Relaxed structures from a DFT study of a free-standing (-101) film of 7 cation layers cut from monoclinic (P21/c) HfO2; bare

They can include metastable forms, forms that only their symmetry keeps from distorting, and reference structures, such as a clean host or a free molecule. Many lattices were held, and may come from another functional. Learned potentials proposed many of the starting structures, and made any amorphous part.

A film (14 Hf and 28 O atoms), relaxed in r2SCAN+rVV10:
42
Lattice="5.1829 0 0 0 6.6928 0 0 0 27.7" pbc="T T F"
O 2.47 4.583 7.006
O 1.363 0.878 7.867
Hf 2.41 2.823 7.985
O 3.795 1.235 8.109
Hf 2.657 6.091 8.311
O 0.646 3.088 8.904
O 3.191 3.959 9.367
Hf 0.135 1.089 9.558
O 1.198 5.818 9.755
O 3.924 6.232 10.039
Hf 4.966 4.298 10.303
O 1.853 1.313 10.835
O 4.494 2.324 11
Hf 2.372 6.07 11.62
O 1.34 4.106 11.762
Hf 2.797 2.58 12.129
O 3.826 4.567 12.094
O 0.753 6.278 12.846
O 3.337 0.635 12.866
Hf 0.208 4.319 13.608
O 1.253 2.378 13.697
O 3.932 2.821 13.998
Hf 4.975 0.88 14.088
O 1.846 4.564 14.829
O 4.43 5.615 14.848
O 1.357 0.632 15.602
Hf 2.387 2.619 15.565
O 3.843 1.093 15.934
Hf 2.811 5.822 16.076
O 0.693 2.875 16.699
O 3.333 3.886 16.858
Hf 0.218 0.901 17.393
O 1.26 5.659 17.655
O 3.984 6.075 17.941
Hf 5.048 4.11 18.138
O 1.988 1.236 18.338
O 4.534 2.112 18.79
Hf 2.526 5.804 19.386
O 1.388 3.965 19.587
Hf 2.774 2.377 19.715
O 3.82 4.323 19.829
O 2.718 0.616 20.694
